Relaxed crystal structures

Ba2GaNbO6 (Fm-3m), no spin, relaxed in r2SCAN:
{"group": "Fm-3m", "cell": {"a": 8.064}, "sites": [["Ba", "8c", 0.25, 0.25, 0.25], ["Ga", "4a", 0, 0, 0], ["Nb", "4b", 0.5, 0.5, 0.5], ["O", "24e", 0.2516, 0, 0]]}

Ba2RhNbO6 (Fm-3m), relaxed in r2SCAN:
{"group": "Fm-3m", "cell": {"a": 8.099}, "sites": [["Ba", "8c", 0.25, 0.25, 0.25], ["Rh", "4a", 0, 0, 0], ["Nb", "4b", 0.5, 0.5, 0.5], ["O", "24e", 0.2541, 0, 0]]}

Ba2CrNbO6 (R-3m), relaxed in r2SCAN:
{"group": "R-3m", "cell": {"a": 5.783, "c": 28.564}, "sites": [["Ba", "6c", 0, 0, 0.1259], ["Ba", "6c", 0, 0, 0.2855], ["Nb", "3a", 0, 0, 0], ["Nb", "3b", 0, 0, 0.5], ["Cr", "6c", 0, 0, 0.408], ["O", "18h", 0.4863, 0.5137, 0.1225], ["O", "18h", 0.5022, 0.4978, 0.2936]]}

Ba2RhNbO6 (P-6m2), relaxed in r2SCAN:
{"group": "P-6m2", "cell": {"a": 5.804, "c": 9.808}, "sites": [["Ba", "2g", 0, 0, 0.2206], ["Ba", "1c", "1/3", "2/3", 0], ["Ba", "1f", "2/3", "1/3", 0.5], ["Rh", "2i", "2/3", "1/3", 0.1372], ["Nb", "2h", "1/3", "2/3", 0.3559], ["O", "3j", 0.8181, 0.1819, 0], ["O", "3k", 0.1848, 0.8152, 0.5], ["O", "6n", 0.4974, 0.5026, 0.2546]]}

Ba2IrNbO6 (Fm-3m), relaxed in r2SCAN:
{"group": "Fm-3m", "cell": {"a": 8.113}, "sites": [["Ba", "8c", 0.25, 0.25, 0.25], ["Ir", "4a", 0, 0, 0], ["Nb", "4b", 0.5, 0.5, 0.5], ["O", "24e", 0.2542, 0, 0]]}
